Relaxed point defects in Ir3Si5 (P21/c)

Each is one defect in a periodic cell, named by the atoms that it adds and removes. Nearby atoms may have rearranged, and its site needn't be the most stable one. Unless it was free, the lattice is the bulk crystal's, which may come from another functional.

Mo in place of one Ir atom (Ir47MoSi80, charge +1), relaxed in r2SCAN:
128
Lattice="-5.1598 0 10.3474 -12.8536 0 0.0011 0 -14.2235 0" pbc="T T T"
Ir -7.933 -9.435 0.038
Si -10.643 -0.901 0.083
Si -4.231 -0.9 0.08
Ir -1.48 -9.497 0.152
Si -7.245 -4.867 0.699
Si -0.825 -4.873 0.706
Si -2.025 -7.277 0.803
Si -8.453 -7.248 0.786
Si -6.566 -12.102 0.935
Si -13.038 -12.053 0.972
Ir -10.637 -12.835 1.126
Ir -4.154 -8.459 1.083
Ir -10.572 -8.44 1.079
Si -7.887 -1.619 1.113
Si -1.468 -1.608 1.126
Ir -4.247 -12.836 1.152
Si -9.525 -10.65 1.405
Ir -12.031 -2.359 1.371
Ir -5.608 -2.38 1.368
Si -3.124 -10.671 1.582
Si -11.604 -6.318 1.709
Si -5.158 -6.315 1.708
Si -6.429 -8.664 1.769
Si -12.838 -8.693 1.862
Si -10.309 -3.996 2.004
Si -3.874 -3.992 1.996
Si -12.271 -0.16 2.104
Si -5.834 -0.19 2.11
Ir -8.106 -13.61 2.348
Ir -1.727 -13.601 2.376
Ir -8.011 -3.596 2.52
Ir -1.585 -3.583 2.521
Ir -7.397 -10.696 2.63
Ir -7.301 -6.492 2.819
Ir -13.764 -6.442 2.812
Mo -13.681 -10.791 2.939
Si -11.307 -11.108 2.958
Si -9.591 -7.277 3.053
Si -3.204 -7.294 3.057
Si -5.132 -11.084 3.179
Si -8.993 -1.569 3.386
Si -2.577 -1.566 3.392
Si -10.242 -13.459 3.452
Si -3.91 -13.444 3.465
Si -12.241 -3.532 3.675
Si -5.818 -3.546 3.681
Ir -9.759 -9.468 3.818
Ir -3.387 -9.504 3.848
Si -14.017 -8.563 4.022
Ir -11.181 -5.71 4.02
Ir -4.759 -5.717 4.031
Si -7.51 -8.699 4.051
Ir -11.268 -1.326 4.095
Ir -4.85 -1.347 4.109
Si -8.842 -4.981 4.235
Si -2.43 -4.967 4.233
Si -8.182 -11.959 4.449
Si -13.41 -0.162 4.372
Si -6.982 -0.156 4.385
Si -14.859 -12.105 4.538
Si -11.181 -8.001 5.089
Si -4.79 -8.003 5.11
Ir -13.913 -2.345 5.107
Ir -7.496 -2.343 5.108
Ir -10.535 -11.877 5.185
Ir -4.233 -11.909 5.268
Si -13.216 -6.206 5.259
Si -6.794 -6.219 5.271
Si -11.083 -14.053 5.941
Si -3.415 -2.257 5.874
Si -9.849 -2.234 5.879
Si -4.681 -14.111 5.975
Si -9.141 -9.238 6.128
Ir -13.247 -12.89 6.209
Ir -6.802 -12.901 6.247
Si -15.595 -9.239 6.15
Ir -13.252 -8.522 6.303
Si -10.456 -5.507 6.298
Si -4.036 -5.509 6.307
Ir -6.825 -8.51 6.35
Ir -14.608 -4.751 6.552
Ir -8.177 -4.75 6.555
Si -12.192 -10.697 6.676
Si -5.826 -10.694 6.69
Si -9.072 -12.681 6.923
Si -14.202 -0.815 6.871
Si -7.776 -0.813 6.88
Si -15.513 -12.681 6.974
Si -12.885 -3.123 7.175
Si -6.462 -3.123 7.176
Si -14.835 -6.942 7.299
Si -8.397 -6.939 7.308
Ir -10.688 -7.737 7.522
Ir -4.272 -7.739 7.554
Ir -10.59 -3.525 7.697
Ir -4.166 -3.526 7.702
Ir -16.458 -10.642 7.832
Ir -10.008 -10.634 7.812
Ir -16.344 -0.62 7.993
Ir -9.922 -0.614 7.99
Si -5.789 -14.053 8.235
Si -12.21 -14.041 8.192
Si -14.146 -10.24 8.325
Si -7.723 -10.24 8.398
Si -12.839 -7.905 8.62
Si -11.558 -5.561 8.567
Si -5.139 -5.564 8.577
Si -6.41 -7.947 8.685
Si -14.818 -3.583 8.858
Si -8.388 -3.596 8.861
Ir -12.412 -11.854 8.963
Ir -6.002 -11.858 8.986
Si -16.589 -12.625 9.239
Si -10.13 -12.619 9.218
Ir -13.771 -1.397 9.181
Ir -7.353 -1.405 9.193
Ir -13.831 -5.783 9.272
Ir -7.407 -5.807 9.286
Si -11.436 -2.128 9.395
Si -5.015 -2.135 9.405
Si -10.741 -9.352 9.641
Si -15.963 -6.964 9.571
Si -9.538 -6.981 9.57
Si -17.164 -9.355 9.671
Si -13.779 -13.34 10.246
Si -7.378 -13.346 10.271
Ir -16.485 -4.779 10.287
Ir -10.054 -4.791 10.283

Mo in place of one Ir atom (Ir47MoSi80, charge -1), relaxed in r2SCAN:
128
Lattice="-5.1598 0 10.3474 -12.8536 0 0.0011 0 -14.2235 0" pbc="T T T"
Si -10.655 -0.846 0.041
Ir -1.509 -9.457 0.074
Ir -7.936 -9.425 0.068
Si -4.207 -0.891 0.094
Si -7.25 -4.871 0.709
Si -0.832 -4.879 0.706
Si -2.034 -7.271 0.792
Si -8.465 -7.242 0.791
Si -13.002 -12.097 0.942
Si -6.606 -12.124 0.951
Ir -10.6 -8.404 1.074
Ir -4.178 -8.443 1.074
Si -7.881 -1.608 1.113
Si -1.438 -1.601 1.134
Mo -10.617 -12.813 1.201
Ir -4.251 -12.822 1.161
Si -9.645 -10.593 1.447
Ir -12.023 -2.372 1.393
Ir -5.588 -2.37 1.378
Si -3.194 -10.647 1.495
Si -11.603 -6.294 1.71
Si -5.167 -6.31 1.71
Si -12.865 -8.684 1.809
Si -6.449 -8.663 1.796
Si -10.304 -3.992 2.015
Si -3.872 -3.999 2.006
Si -12.239 -0.152 2.11
Si -5.825 -0.18 2.128
Ir -8.112 -13.638 2.385
Ir -1.709 -13.618 2.384
Ir -8.004 -3.591 2.525
Ir -1.578 -3.598 2.524
Ir -13.88 -10.708 2.667
Ir -7.427 -10.705 2.651
Ir -13.743 -6.498 2.828
Ir -7.311 -6.491 2.825
Si -11.524 -11.162 3.094
Si -9.606 -7.275 3.058
Si -3.178 -7.286 3.053
Si -5.136 -11.118 3.168
Si -2.556 -1.561 3.397
Si -8.984 -1.549 3.395
Si -10.287 -13.423 3.514
Si -3.846 -13.424 3.48
Si -12.226 -3.528 3.695
Si -5.802 -3.533 3.686
Ir -9.855 -9.459 3.811
Ir -3.437 -9.476 3.79
Ir -11.181 -5.707 4.028
Ir -4.752 -5.71 4.022
Si -13.992 -8.741 4.058
Si -7.574 -8.729 4.054
Ir -11.252 -1.354 4.146
Ir -4.83 -1.338 4.106
Si -8.839 -4.976 4.24
Si -2.409 -4.981 4.24
Si -13.383 -0.158 4.402
Si -6.962 -0.16 4.395
Si -14.601 -12.007 4.474
Si -8.181 -12.01 4.46
Si -11.227 -7.998 5.093
Si -4.802 -8.002 5.086
Ir -13.914 -2.351 5.11
Ir -7.484 -2.354 5.112
Ir -4.107 -11.888 5.245
Ir -10.515 -11.862 5.275
Si -13.22 -6.223 5.267
Si -6.794 -6.224 5.265
Si -9.827 -2.231 5.907
Si -3.412 -2.238 5.884
Si -11.048 -14.06 5.969
Si -4.633 -14.079 5.954
Si -9.18 -9.252 6.113
Si -15.609 -9.248 6.11
Ir -6.763 -12.904 6.246
Ir -13.185 -12.895 6.262
Ir -13.265 -8.511 6.33
Ir -6.837 -8.516 6.327
Si -10.453 -5.502 6.302
Si -4.027 -5.504 6.296
Ir -14.595 -4.752 6.557
Ir -8.168 -4.75 6.56
Si -12.214 -10.688 6.671
Si -5.792 -10.701 6.666
Si -14.173 -0.809 6.871
Si -7.746 -0.812 6.885
Si -15.473 -12.679 6.973
Si -9.022 -12.658 6.973
Si -12.884 -3.113 7.193
Si -6.456 -3.116 7.186
Si -14.836 -6.941 7.3
Si -8.407 -6.945 7.299
Ir -10.699 -7.725 7.528
Ir -4.277 -7.723 7.525
Ir -10.577 -3.527 7.706
Ir -4.163 -3.533 7.696
Ir -16.447 -10.627 7.821
Ir -10.001 -10.616 7.841
Ir -16.329 -0.648 7.953
Ir -9.897 -0.615 7.999
Si -5.757 -14.057 8.227
Si -12.19 -14.042 8.242
Si -14.144 -10.233 8.349
Si -7.713 -10.221 8.352
Si -12.844 -7.909 8.64
Si -6.414 -7.926 8.646
Si -11.565 -5.557 8.568
Si -5.141 -5.563 8.561
Ir -6.029 -11.865 8.944
Si -14.82 -3.584 8.857
Si -8.38 -3.587 8.867
Ir -12.389 -11.84 8.969
Si -10.125 -12.607 9.236
Ir -13.745 -1.436 9.164
Ir -7.33 -1.412 9.203
Si -16.562 -12.607 9.257
Ir -13.837 -5.776 9.277
Ir -7.41 -5.793 9.28
Si -11.414 -2.136 9.411
Si -4.981 -2.139 9.415
Si -15.976 -6.953 9.56
Si -9.543 -6.97 9.563
Si -17.178 -9.354 9.653
Si -10.764 -9.35 9.652
Si -13.807 -13.34 10.236
Si -7.359 -13.333 10.281
Ir -16.497 -4.764 10.283
Ir -10.059 -4.782 10.286

Mo in place of one Ir atom (Ir47MoSi80, atomic moments summing to 0.9 μB), relaxed in r2SCAN:
128
Lattice="-5.1598 0 10.3474 -12.8536 0 0.0011 0 -14.2235 0" pbc="T T T"
Ir -7.933 -9.437 0.049
Ir -1.494 -9.478 0.133
Si -10.639 -0.904 0.083
Si -4.227 -0.898 0.079
Si -7.238 -4.868 0.708
Si -0.818 -4.876 0.716
Si -8.455 -7.251 0.795
Si -2.022 -7.273 0.812
Si -6.569 -12.101 0.934
Si -13.02 -12.091 0.971
Ir -10.626 -12.851 1.122
Ir -4.248 -12.839 1.146
Ir -4.161 -8.455 1.085
Ir -10.575 -8.443 1.082
Si -7.883 -1.62 1.117
Si -1.468 -1.619 1.128
Si -9.538 -10.652 1.422
Ir -12.027 -2.367 1.372
Ir -5.603 -2.38 1.371
Si -3.143 -10.667 1.55
Si -11.601 -6.32 1.717
Si -5.152 -6.317 1.715
Si -6.431 -8.665 1.776
Si -12.842 -8.696 1.861
Si -10.304 -3.998 2.012
Si -3.87 -3.993 2.005
Si -12.265 -0.171 2.106
Si -5.829 -0.19 2.115
Ir -8.102 -13.614 2.349
Ir -1.724 -13.641 2.371
Ir -8.005 -3.597 2.526
Ir -1.581 -3.59 2.529
Ir -7.402 -10.698 2.633
Ir -7.3 -6.493 2.825
Ir -13.753 -6.449 2.826
Mo -13.75 -10.791 2.861
Si -11.353 -11.094 2.95
Si -9.592 -7.278 3.058
Si -3.185 -7.306 3.069
Si -5.132 -11.082 3.18
Si -10.248 -13.448 3.446
Si -8.99 -1.569 3.39
Si -2.576 -1.573 3.394
Si -3.902 -13.448 3.462
Si -12.237 -3.533 3.681
Si -5.814 -3.548 3.688
Ir -9.768 -9.467 3.817
Ir -3.379 -9.51 3.861
Si -13.982 -8.604 4.048
Ir -11.174 -5.708 4.028
Ir -4.753 -5.721 4.034
Si -7.512 -8.709 4.056
Ir -4.85 -1.35 4.113
Ir -11.266 -1.325 4.097
Si -8.837 -4.982 4.242
Si -2.422 -4.978 4.24
Si -13.411 -0.164 4.37
Si -6.982 -0.157 4.386
Si -14.858 -12.098 4.526
Si -8.192 -11.96 4.452
Si -11.191 -8.007 5.095
Si -4.779 -8.007 5.113
Ir -13.909 -2.346 5.114
Ir -7.495 -2.347 5.111
Ir -10.552 -11.876 5.18
Ir -4.236 -11.915 5.263
Si -13.211 -6.205 5.273
Si -6.788 -6.22 5.275
Si -11.087 -14.051 5.938
Si -3.412 -2.258 5.878
Si -9.848 -2.234 5.879
Si -4.679 -14.112 5.976
Si -9.141 -9.228 6.129
Ir -13.25 -12.886 6.207
Ir -6.805 -12.904 6.245
Si -15.576 -9.229 6.158
Ir -13.242 -8.492 6.334
Ir -6.818 -8.505 6.347
Si -10.449 -5.506 6.305
Si -4.031 -5.508 6.312
Ir -8.171 -4.751 6.561
Ir -14.605 -4.744 6.559
Si -12.202 -10.686 6.664
Si -5.819 -10.694 6.695
Si -9.077 -12.675 6.914
Si -14.201 -0.811 6.872
Si -7.776 -0.813 6.88
Si -15.516 -12.678 6.968
Si -12.881 -3.12 7.179
Si -6.46 -3.12 7.181
Si -14.829 -6.932 7.314
Si -8.39 -6.939 7.315
Ir -10.682 -7.728 7.535
Ir -4.267 -7.732 7.555
Ir -10.585 -3.524 7.701
Ir -4.164 -3.525 7.707
Ir -16.45 -10.636 7.834
Ir -10.01 -10.631 7.807
Ir -16.342 -0.623 7.994
Ir -9.923 -0.612 7.988
Si -5.789 -14.055 8.231
Si -12.21 -14.039 8.19
Si -14.14 -10.233 8.332
Si -7.722 -10.238 8.393
Si -12.832 -7.899 8.639
Si -11.553 -5.557 8.576
Si -5.134 -5.563 8.584
Si -6.409 -7.938 8.68
Si -14.816 -3.583 8.862
Si -8.384 -3.596 8.864
Ir -12.409 -11.854 8.959
Ir -6 -11.865 8.986
Si -16.583 -12.622 9.237
Si -10.13 -12.616 9.214
Ir -13.766 -1.399 9.182
Ir -7.353 -1.409 9.192
Ir -13.826 -5.778 9.287
Ir -7.401 -5.8 9.294
Si -11.431 -2.126 9.398
Si -5.012 -2.133 9.409
Si -10.743 -9.35 9.64
Si -15.96 -6.965 9.578
Si -9.53 -6.977 9.576
Si -17.177 -9.356 9.673
Si -13.772 -13.341 10.245
Si -7.372 -13.347 10.273
Ir -16.48 -4.779 10.294
Ir -10.049 -4.788 10.29

Mo in place of one Ir atom (Ir47MoSi80, charge -2, atomic moments summing to 0.8 μB), loosely relaxed in r2SCAN:
128
Lattice="-5.1598 0 10.3474 -12.8536 0 0.0011 0 -14.2235 0" pbc="T T T"
Ir -1.515 -9.456 0.069
Ir -7.936 -9.42 0.065
Si -10.647 -0.858 0.073
Si -4.214 -0.891 0.088
Si -7.251 -4.866 0.705
Si -0.822 -4.871 0.705
Si -2.032 -7.267 0.792
Si -8.467 -7.246 0.792
Si -13.036 -12.112 0.935
Si -6.605 -12.114 0.943
Ir -10.601 -8.418 1.076
Ir -4.175 -8.44 1.073
Si -7.887 -1.593 1.113
Si -1.445 -1.604 1.13
Mo -10.656 -12.78 1.163
Ir -4.254 -12.824 1.152
Ir -12.036 -2.385 1.378
Ir -5.599 -2.369 1.371
Si -9.597 -10.597 1.502
Si -3.199 -10.648 1.492
Si -11.599 -6.303 1.708
Si -5.165 -6.308 1.709
Si -12.865 -8.688 1.801
Si -6.444 -8.664 1.791
Si -10.304 -3.984 2.002
Si -3.876 -3.989 2.002
Si -12.231 -0.163 2.112
Si -5.829 -0.176 2.124
Ir -8.105 -13.615 2.379
Ir -1.717 -13.623 2.369
Ir -8.007 -3.584 2.523
Ir -1.585 -3.601 2.525
Ir -13.882 -10.706 2.66
Ir -7.412 -10.695 2.66
Ir -13.742 -6.499 2.825
Ir -7.311 -6.487 2.823
Si -11.521 -11.158 3.096
Si -9.605 -7.273 3.055
Si -3.177 -7.286 3.052
Si -5.129 -11.116 3.163
Si -2.557 -1.564 3.396
Si -8.982 -1.543 3.403
Si -10.294 -13.421 3.48
Si -3.848 -13.426 3.471
Si -12.233 -3.53 3.68
Si -5.807 -3.532 3.681
Ir -9.84 -9.45 3.815
Ir -3.424 -9.476 3.794
Ir -11.184 -5.709 4.025
Ir -4.756 -5.713 4.024
Si -13.985 -8.738 4.054
Si -7.563 -8.722 4.054
Ir -11.252 -1.353 4.134
Ir -4.829 -1.339 4.102
Si -8.844 -4.973 4.234
Si -2.414 -4.984 4.238
Si -13.384 -0.163 4.381
Si -6.964 -0.153 4.388
Si -14.606 -12.006 4.468
Si -8.191 -12.001 4.461
Si -11.223 -7.999 5.091
Si -4.797 -8.005 5.085
Ir -13.912 -2.352 5.11
Ir -7.476 -2.346 5.115
Ir -4.111 -11.89 5.235
Ir -10.53 -11.876 5.259
Si -13.221 -6.223 5.264
Si -6.795 -6.22 5.264
Si -9.828 -2.237 5.889
Si -3.409 -2.24 5.879
Si -11.051 -14.066 5.963
Si -4.635 -14.081 5.951
Si -15.601 -9.248 6.113
Si -9.174 -9.244 6.116
Ir -13.194 -12.903 6.246
Ir -6.767 -12.902 6.241
Ir -13.261 -8.511 6.327
Ir -6.832 -8.509 6.327
Si -10.458 -5.501 6.3
Si -4.029 -5.507 6.298
Ir -14.599 -4.755 6.555
Ir -8.174 -4.749 6.555
Si -12.211 -10.695 6.662
Si -5.794 -10.701 6.66
Si -14.177 -0.81 6.871
Si -7.753 -0.807 6.881
Si -15.474 -12.682 6.954
Si -9.033 -12.661 6.956
Si -12.886 -3.113 7.187
Si -6.458 -3.116 7.187
Si -14.834 -6.945 7.302
Si -8.406 -6.941 7.299
Ir -10.699 -7.722 7.528
Ir -4.274 -7.727 7.523
Ir -10.58 -3.524 7.703
Ir -4.164 -3.534 7.694
Ir -16.447 -10.632 7.814
Ir -10.001 -10.618 7.831
Ir -16.336 -0.649 7.952
Ir -9.899 -0.619 7.998
Si -5.767 -14.057 8.217
Si -12.196 -14.044 8.234
Si -7.717 -10.219 8.344
Si -14.144 -10.247 8.355
Si -12.845 -7.913 8.636
Si -6.411 -7.923 8.645
Si -11.565 -5.556 8.567
Si -5.136 -5.563 8.566
Ir -6.037 -11.86 8.937
Si -14.822 -3.586 8.856
Si -8.385 -3.587 8.861
Ir -12.389 -11.843 8.957
Si -16.584 -12.638 9.22
Si -10.128 -12.61 9.225
Ir -13.752 -1.435 9.165
Ir -7.335 -1.411 9.198
Ir -13.834 -5.782 9.278
Ir -7.407 -5.791 9.28
Si -11.424 -2.13 9.404
Si -4.982 -2.131 9.41
Si -10.763 -9.352 9.648
Si -15.973 -6.966 9.559
Si -9.543 -6.969 9.561
Si -17.18 -9.372 9.655
Si -13.827 -13.315 10.229
Si -7.371 -13.334 10.266
Ir -16.486 -4.779 10.281
Ir -10.059 -4.782 10.285

Mo in place of one Ir atom (Ir95MoSi160, charge -3), relaxed in r2SCAN:
256
Lattice="-11.5866 0 10.348 14.1206 0 10.3457 1.267 14.2235 10.3469" pbc="T T T"
Ir -1.698 0.599 2.349
Si 1.276 3.148 3.17
Si 2.582 0.813 3.46
Si -1.764 2.249 4.469
Ir 2.319 2.336 5.233
Si -4.626 0.136 5.966
Si 1.801 0.149 5.961
Si 3.661 5.001 6.109
Ir -0.334 1.325 6.247
Ir 6.09 1.33 6.243
Ir -0.404 5.688 6.355
Si 0.644 3.526 6.66
Si -2.605 1.552 6.95
Si 3.818 1.557 6.952
Ir 2.159 6.493 7.543
Ir -3.581 3.588 7.817
Ir 2.844 3.59 7.822
Si -5.765 0.164 8.224
Si 0.663 0.169 8.227
Si 7.09 0.176 8.223
Si -1.283 3.997 8.336
Si 5.138 3.991 8.335
Si 0.008 6.306 8.646
Si 1.293 8.667 8.569
Ir -5.997 2.355 8.964
Ir 0.432 2.36 8.976
Ir 6.859 2.365 8.972
Si -3.708 1.609 9.218
Si 2.717 1.61 9.223
Si 9.147 1.613 9.221
Ir -0.975 8.44 9.289
Si 1.425 12.096 9.407
Si -4.326 4.877 9.634
Si 2.086 4.873 9.641
Si 8.509 4.86 9.641
Si -3.111 7.259 9.556
Si 3.311 7.257 9.563
Si -7.373 0.887 10.257
Si -0.945 0.884 10.26
Si 5.481 0.893 10.259
Si 11.909 0.892 10.258
Ir 2.799 9.445 10.294
Ir -6.666 4.762 10.405
Ir -0.264 4.767 10.415
Ir 6.147 4.768 10.406
Si -0.774 6.96 11.137
Si 5.648 6.958 11.139
Si 0.446 9.347 11.057
Si -5.327 2.129 11.287
Si 1.101 2.126 11.294
Si 7.53 2.125 11.294
Ir -2.91 5.781 11.417
Ir 3.508 5.781 11.421
Ir 9.909 5.754 11.411
Ir -9.409 1.396 11.493
Ir -2.987 1.4 11.498
Ir 3.441 1.403 11.501
Ir 9.864 1.391 11.496
Si -0.189 12.609 11.477
Ir 2.098 11.856 11.726
Si -8.369 3.584 11.829
Si -1.936 3.579 11.836
Si 4.483 3.58 11.838
Si 10.914 3.58 11.84
Si 7.656 5.547 12.124
Si -5.182 5.555 12.125
Si 1.239 5.555 12.127
Si -3.901 7.914 12.053
Si 2.522 7.914 12.061
Si 8.967 7.896 12.073
Si -2.605 10.231 12.352
Si 3.818 10.231 12.356
Si 1.865 14.052 12.467
Ir -6.851 0.614 12.701
Ir -0.424 0.627 12.701
Ir 6 0.608 12.701
Ir -0.31 10.627 12.877
Ir 6.11 10.63 12.879
Ir -6.165 3.521 12.998
Ir 0.262 3.523 12.999
Ir 6.675 3.514 12.995
Ir 13.103 3.504 12.994
Ir -6.043 7.72 13.164
Ir 0.375 7.723 13.171
Ir 6.79 7.722 13.168
Si -8.353 6.947 13.384
Si -1.918 6.935 13.399
Si 4.504 6.936 13.402
Si 10.978 6.935 13.385
Si -3.869 3.123 13.52
Si 2.557 3.12 13.523
Si 8.979 3.126 13.52
Si -1.291 12.664 13.745
Si 5.135 12.669 13.745
Si -2.571 0.8 13.813
Si 3.852 0.795 13.817
Si 10.281 0.8 13.813
Si -4.539 10.686 14.033
Si 1.888 10.696 14.038
Si 8.314 10.691 14.039
Ir -2.147 4.745 14.148
Ir 4.275 4.745 14.149
Ir 10.683 4.73 14.147
Ir -8.582 4.753 14.142
Si -6.301 5.506 14.393
Si 0.141 5.499 14.401
Si 6.565 5.497 14.397
Si 13.001 5.543 14.361
Ir -3.492 8.507 14.372
Ir 2.93 8.512 14.376
Ir 9.33 8.512 14.383
Ir 2.864 12.899 14.448
Ir -3.562 12.885 14.456
Si -7.568 9.243 14.586
Si -1.156 9.233 14.577
Si 5.271 9.232 14.584
Si 0.724 14.081 14.732
Si 7.154 14.078 14.734
Si -6.922 2.24 14.815
Si -0.492 2.233 14.814
Si 5.933 2.229 14.818
Si -10 6.235 15.405
Si -3.528 6.217 15.436
Si 2.901 6.22 15.438
Si 9.337 6.223 15.421
Ir -6.215 11.879 15.461
Ir 0.215 11.891 15.46
Ir 6.637 11.891 15.463
Ir -2.846 2.333 15.58
Ir 3.582 2.332 15.584
Ir 10.003 2.318 15.587
Si -5.534 8 15.609
Si 0.893 8.002 15.615
Si 7.321 7.999 15.616
Si 13.724 8.013 15.615
Si -2.133 11.979 16.232
Si 4.285 11.988 16.229
Si 10.724 11.972 16.226
Si -3.356 0.146 16.313
Si 3.067 0.141 16.309
Si 11.387 4.983 16.442
Si -1.473 4.99 16.469
Si 4.948 4.989 16.469
Ir 0.932 1.329 16.588
Ir 7.355 1.318 16.591
Si 10.1 8.729 16.633
Ir -5.568 5.707 16.669
Ir 0.864 5.712 16.674
Ir 7.29 5.704 16.672
Si -9.189 8.722 16.652
Si -2.773 8.716 16.652
Si 3.65 8.721 16.661
Ir -6.891 9.473 16.914
Ir -0.494 9.477 16.882
Ir 5.941 9.478 16.897
Ir 12.369 9.501 16.939
Si -4.517 3.53 17.008
Si 1.908 3.53 17.017
Si 8.339 3.525 17.006
Si -6.488 13.411 17.23
Si -0.055 13.415 17.233
Si 6.368 13.42 17.231
Si -1.336 1.557 17.299
Si 5.086 1.555 17.303
Si -5.183 11.097 17.528
Si 1.232 11.089 17.529
Si 7.666 11.097 17.526
Si -7.139 7.283 17.649
Si 5.72 7.285 17.649
Si 12.153 7.291 17.637
Si -0.708 7.288 17.654
Ir -3.006 6.494 17.875
Ir 3.426 6.501 17.872
Ir 9.858 6.495 17.873
Ir 3.531 10.704 18.044
Ir -9.309 10.702 18.058
Ir -2.891 10.697 18.053
Ir 9.96 10.709 18.056
Ir -2.321 3.588 18.161
Ir 4.108 3.592 18.17
Ir -2.204 13.6 18.344
Ir 4.222 13.611 18.344
Ir 10.651 13.613 18.344
Si 1.928 0.169 18.57
Si -0.025 3.994 18.704
Si 6.407 3.991 18.694
Si -3.859 8.658 18.933
Si 8.996 8.664 18.908
Si -5.151 6.302 18.988
Si 1.278 6.305 19.005
Si 7.713 6.303 18.984
Si 2.554 8.673 18.954
Si -7.113 10.635 19.214
Si -0.679 10.627 19.22
Si 5.743 10.644 19.207
Si 12.168 10.644 19.211
Ir 1.7 2.355 19.312
Ir -6.071 12.816 19.549
Ir 0.358 12.82 19.546
Ir 6.787 12.83 19.543
Ir 13.209 12.824 19.548
Si 3.981 1.611 19.569
Ir -6.134 8.435 19.634
Ir 0.276 8.424 19.616
Ir 6.731 8.438 19.619
Si -3.729 12.089 19.758
Si 2.699 12.078 19.766
Si 9.124 12.101 19.755
Si -1.84 7.246 19.923
Si 4.576 7.272 19.909
Si 3.344 4.877 20.007
Ir -2.36 9.442 20.647
Ir 10.494 9.448 20.636
Ir 4.096 9.48 20.614
Ir 0.996 4.757 20.749
Si -8.112 13.329 20.786
Si -1.681 13.322 20.787
Si 4.748 13.331 20.787
Si 11.172 13.331 20.786
Si -4.706 9.337 21.415
Si 8.14 9.343 21.395
Si 0.502 6.96 21.534
Si 6.92 6.954 21.474
Si 1.709 9.27 21.456
Si 2.364 2.141 21.636
Ir 4.799 5.776 21.738
Si -5.345 12.607 21.825
Si 1.086 12.606 21.826
Si 7.506 12.606 21.821
Ir -3.063 11.854 22.076
Ir 3.384 11.867 22.076
Ir 9.798 11.856 22.074
Si 3.792 7.918 22.381
Si 2.485 5.613 22.507
Si -1.336 10.219 22.723
Si 5.09 10.215 22.704
Si -3.291 14.046 22.821
Si 3.133 14.049 22.821
Si 9.562 14.045 22.821
Ir 7.396 10.628 23.216
Ir 0.948 10.675 23.232
Mo 1.676 7.759 23.522
Si -0.025 12.675 24.095
Si 6.395 12.65 24.083
Si 3.126 10.653 24.366
Ir 4.248 8.526 24.742
Ir -2.299 12.898 24.806
Ir 4.132 12.889 24.802
Si 0.133 9.189 24.921
Si 1.996 14.075 25.081
Si 8.418 14.067 25.081
Ir 1.486 11.893 25.816
Si 5.551 11.976 26.573
Si 1.212 13.418 27.579
Si 2.516 11.102 27.867
Ir 5.49 13.604 28.692
